Relaxed surfaces of Ru2B3 (P63/mmc)

Miller indices refer to the conventional cell with roughly a = 2.9 Å, c = 12.8 Å. A slab's termination, or an adsorbate's site, needn't be the most stable one. Unless it was free, the lattice is the bulk crystal's, which may come from another functional.

A (0001) slab (12 B and 8 Ru atoms), relaxed in r2SCAN:
20
Lattice="2.9097 0 0 0 5.0398 0 0 0 27.178" pbc="T T F"
B 1.455 0.849 7.484
Ru 0 1.709 8.646
Ru 1.455 4.182 8.626
B 1.455 0.812 9.999
B 0 3.385 9.995
B 0 1.687 10.786
B 1.455 4.187 10.756
Ru 1.455 0.83 12.171
Ru 0 3.362 12.192
B 0 1.676 13.583
B 1.455 4.196 13.595
Ru 1.455 0.843 14.986
Ru 0 3.35 15.007
B 0 1.667 16.422
B 1.455 4.207 16.392
B 1.455 0.865 17.182
B 0 3.332 17.179
Ru 1.455 4.229 18.532
Ru 0 1.662 18.552
B 0 3.369 19.694

A (0001) slab with H added as an adsorbate (24 B, 1 H and 16 Ru atoms), relaxed in r2SCAN with the first 30 atoms held:
41
Lattice="2.9097 5.0398 0 -2.9097 5.0398 0 0 0 27.178" pbc="T T F"
B -1.455 5.889 6.234
B 1.455 5.889 6.234
Ru 0 1.709 7.396
Ru -1.455 4.182 7.376
Ru 1.455 4.182 7.376
Ru 0 6.749 7.396
B 0 3.385 8.745
B -1.455 5.852 8.749
B 1.455 5.852 8.749
B 0 8.424 8.745
B 0 1.687 9.536
B -1.455 4.187 9.506
B 1.455 4.187 9.506
B 0 6.727 9.536
Ru 0 3.362 10.942
Ru -1.455 5.87 10.921
Ru 1.455 5.87 10.921
Ru 0 8.402 10.942
B 0 1.676 12.333
B -1.455 4.196 12.345
B 1.455 4.196 12.345
B 0 6.715 12.333
Ru -1.455 5.882 13.736
Ru 1.455 5.882 13.736
Ru 0 3.35 13.757
Ru 0 8.389 13.757
B -1.455 4.207 15.142
B 1.455 4.207 15.142
B 0 1.667 15.172
B 0 6.707 15.172
B 0 3.319 15.917
B -1.459 5.888 15.937
B 1.459 5.888 15.937
B 0 8.396 15.944
Ru 0 1.66 17.301
Ru -1.402 4.207 17.287
Ru 1.402 4.207 17.287
Ru 0 6.7 17.292
B 0 8.439 18.402
B 0 3.3 18.571
H 0 2.133 19.136

A (0001) slab with CO added as an adsorbate (24 B, 1 C, 1 O and 16 Ru atoms), relaxed in r2SCAN with the first 30 atoms held:
42
Lattice="2.9097 5.0398 0 -2.9097 5.0398 0 0 0 27.178" pbc="T T F"
B -1.455 5.889 6.234
B 1.455 5.889 6.234
Ru 0 1.709 7.396
Ru -1.455 4.182 7.376
Ru 1.455 4.182 7.376
Ru 0 6.749 7.396
B 0 3.385 8.745
B -1.455 5.852 8.749
B 1.455 5.852 8.749
B 0 8.424 8.745
B 0 1.687 9.536
B -1.455 4.187 9.506
B 1.455 4.187 9.506
B 0 6.727 9.536
Ru 0 3.362 10.942
Ru -1.455 5.87 10.921
Ru 1.455 5.87 10.921
Ru 0 8.402 10.942
B 0 1.676 12.333
B -1.455 4.196 12.345
B 1.455 4.196 12.345
B 0 6.715 12.333
Ru -1.455 5.882 13.736
Ru 1.455 5.882 13.736
Ru 0 3.35 13.757
Ru 0 8.389 13.757
B -1.455 4.207 15.142
B 1.455 4.207 15.142
B 0 1.667 15.172
B 0 6.707 15.172
B -0.001 3.338 15.929
B -0.012 8.384 15.899
B -1.412 5.869 15.961
B 1.434 5.866 15.953
Ru 0.004 1.636 17.281
Ru -1.471 4.159 17.268
Ru 1.446 4.182 17.332
Ru 0.032 6.805 17.28
B 0.056 3.516 18.713
B -0.179 8.513 18.804
C -1.736 3.236 19.172
O -0.573 2.933 19.825

A (0001) slab with CO added as an adsorbate (24 B, 1 C, 1 O and 16 Ru atoms), relaxed in r2SCAN with the first 30 atoms held:
42
Lattice="2.9097 5.0398 0 -2.9097 5.0398 0 0 0 27.178" pbc="T T F"
B -1.455 5.889 6.234
B 1.455 5.889 6.234
Ru 0 1.709 7.396
Ru -1.455 4.182 7.376
Ru 1.455 4.182 7.376
Ru 0 6.749 7.396
B 0 3.385 8.745
B -1.455 5.852 8.749
B 1.455 5.852 8.749
B 0 8.424 8.745
B 0 1.687 9.536
B -1.455 4.187 9.506
B 1.455 4.187 9.506
B 0 6.727 9.536
Ru 0 3.362 10.942
Ru -1.455 5.87 10.921
Ru 1.455 5.87 10.921
Ru 0 8.402 10.942
B 0 1.676 12.333
B -1.455 4.196 12.345
B 1.455 4.196 12.345
B 0 6.715 12.333
Ru -1.455 5.882 13.736
Ru 1.455 5.882 13.736
Ru 0 3.35 13.757
Ru 0 8.389 13.757
B -1.455 4.207 15.142
B 1.455 4.207 15.142
B 0 1.667 15.172
B 0 6.707 15.172
B 0 3.317 15.91
B -1.463 5.891 15.939
B 1.463 5.891 15.939
B 0 8.395 15.951
Ru 0 1.69 17.291
Ru -1.39 4.218 17.277
Ru 1.391 4.218 17.277
Ru 0 6.701 17.3
B 0.001 8.457 18.387
B -0.001 3.376 18.7
C 0.014 3.016 20.12
O 0.028 2.734 21.233

A (0001) slab (24 B and 16 Ru atoms), relaxed in r2SCAN with the first 30 atoms held:
40
Lattice="2.9097 5.0398 0 -2.9097 5.0398 0 0 0 27.178" pbc="T T F"
B -1.455 5.889 6.234
B 1.455 5.889 6.234
Ru 0 1.709 7.396
Ru -1.455 4.182 7.376
Ru 1.455 4.182 7.376
Ru 0 6.749 7.396
B 0 3.385 8.745
B -1.455 5.852 8.749
B 1.455 5.852 8.749
B 0 8.424 8.745
B 0 1.687 9.536
B -1.455 4.187 9.506
B 1.455 4.187 9.506
B 0 6.727 9.536
Ru 0 3.362 10.942
Ru -1.455 5.87 10.921
Ru 1.455 5.87 10.921
Ru 0 8.402 10.942
B 0 1.676 12.333
B -1.455 4.196 12.345
B 1.455 4.196 12.345
B 0 6.715 12.333
Ru -1.455 5.882 13.736
Ru 1.455 5.882 13.736
Ru 0 3.35 13.757
Ru 0 8.389 13.757
B -1.455 4.207 15.142
B 1.455 4.207 15.142
B 0 1.667 15.172
B 0 6.707 15.172
B 0 3.332 15.931
B -1.455 5.904 15.932
B 1.455 5.904 15.932
B 0 8.37 15.929
Ru 0 1.659 17.302
Ru -1.458 4.229 17.28
Ru 1.458 4.23 17.28
Ru 0.001 6.701 17.3
B 0.001 3.373 18.432
B 0.001 8.409 18.439

A (0001) slab (24 B and 16 Ru atoms), relaxed in HSE06+D4 with the first 30 atoms held:
40
Lattice="2.9097 5.0398 0 -2.9097 5.0398 0 0 0 27.178" pbc="T T F"
B -1.455 5.889 6.234
B 1.455 5.889 6.234
Ru 0 1.709 7.396
Ru -1.455 4.182 7.376
Ru 1.455 4.182 7.376
Ru 0 6.749 7.396
B 0 3.385 8.745
B -1.455 5.852 8.749
B 1.455 5.852 8.749
B 0 8.424 8.745
B 0 1.687 9.536
B -1.455 4.187 9.506
B 1.455 4.187 9.506
B 0 6.727 9.536
Ru 0 3.362 10.942
Ru -1.455 5.87 10.921
Ru 1.455 5.87 10.921
Ru 0 8.402 10.942
B 0 1.676 12.333
B -1.455 4.196 12.345
B 1.455 4.196 12.345
B 0 6.715 12.333
Ru -1.455 5.882 13.736
Ru 1.455 5.882 13.736
Ru 0 3.35 13.757
Ru 0 8.389 13.757
B -1.455 4.207 15.142
B 1.455 4.207 15.142
B 0 1.667 15.172
B 0 6.707 15.172
B 0 3.325 15.922
B -1.455 5.9 15.919
B 1.455 5.9 15.919
B 0 8.365 15.922
Ru -1.455 4.231 17.242
Ru 1.455 4.231 17.242
Ru 0 1.647 17.272
Ru 0 6.687 17.272
B 0 3.387 18.341
B 0 8.426 18.341

A (0001) slab with H added as an adsorbate (24 B, 1 H and 16 Ru atoms), relaxed in HSE06+D4 with the first 30 atoms held:
41
Lattice="2.9097 5.0398 0 -2.9097 5.0398 0 0 0 27.178" pbc="T T F"
B -1.455 5.889 6.234
B 1.455 5.889 6.234
Ru 0 1.709 7.396
Ru -1.455 4.182 7.376
Ru 1.455 4.182 7.376
Ru 0 6.749 7.396
B 0 3.385 8.745
B -1.455 5.852 8.749
B 1.455 5.852 8.749
B 0 8.424 8.745
B 0 1.687 9.536
B -1.455 4.187 9.506
B 1.455 4.187 9.506
B 0 6.727 9.536
Ru 0 3.362 10.942
Ru -1.455 5.87 10.921
Ru 1.455 5.87 10.921
Ru 0 8.402 10.942
B 0 1.676 12.333
B -1.455 4.196 12.345
B 1.455 4.196 12.345
B 0 6.715 12.333
Ru -1.455 5.882 13.736
Ru 1.455 5.882 13.736
Ru 0 3.35 13.757
Ru 0 8.389 13.757
B -1.455 4.207 15.142
B 1.455 4.207 15.142
B 0 1.667 15.172
B 0 6.707 15.172
B 0 3.309 15.907
B -1.468 5.884 15.926
B 1.468 5.884 15.926
B 0 8.392 15.955
Ru -1.386 4.213 17.246
Ru 1.386 4.213 17.246
Ru 0 1.657 17.275
Ru 0 6.666 17.264
B 0 8.45 18.267
B 0 3.279 18.515
H 0 2.095 19.09

A (0001) slab with CO added as an adsorbate (24 B, 1 C, 1 O and 16 Ru atoms), relaxed in HSE06+D4 with the first 30 atoms held:
42
Lattice="2.9097 5.0398 0 -2.9097 5.0398 0 0 0 27.178" pbc="T T F"
B -1.455 5.889 6.234
B 1.455 5.889 6.234
Ru 0 1.709 7.396
Ru -1.455 4.182 7.376
Ru 1.455 4.182 7.376
Ru 0 6.749 7.396
B 0 3.385 8.745
B -1.455 5.852 8.749
B 1.455 5.852 8.749
B 0 8.424 8.745
B 0 1.687 9.536
B -1.455 4.187 9.506
B 1.455 4.187 9.506
B 0 6.727 9.536
Ru 0 3.362 10.942
Ru -1.455 5.87 10.921
Ru 1.455 5.87 10.921
Ru 0 8.402 10.942
B 0 1.676 12.333
B -1.455 4.196 12.345
B 1.455 4.196 12.345
B 0 6.715 12.333
Ru -1.455 5.882 13.736
Ru 1.455 5.882 13.736
Ru 0 3.35 13.757
Ru 0 8.389 13.757
B -1.455 4.207 15.142
B 1.455 4.207 15.142
B 0 1.667 15.172
B 0 6.707 15.172
B 0 3.333 15.926
B 1.439 5.862 15.944
B -0.016 8.378 15.9
B -1.41 5.872 15.963
Ru -1.473 4.154 17.231
Ru -0.006 1.635 17.252
Ru 1.446 4.181 17.294
Ru 0.056 6.807 17.253
B 0.053 3.461 18.627
B -0.184 8.518 18.752
C -1.764 3.062 19.035
O -0.578 2.751 19.655
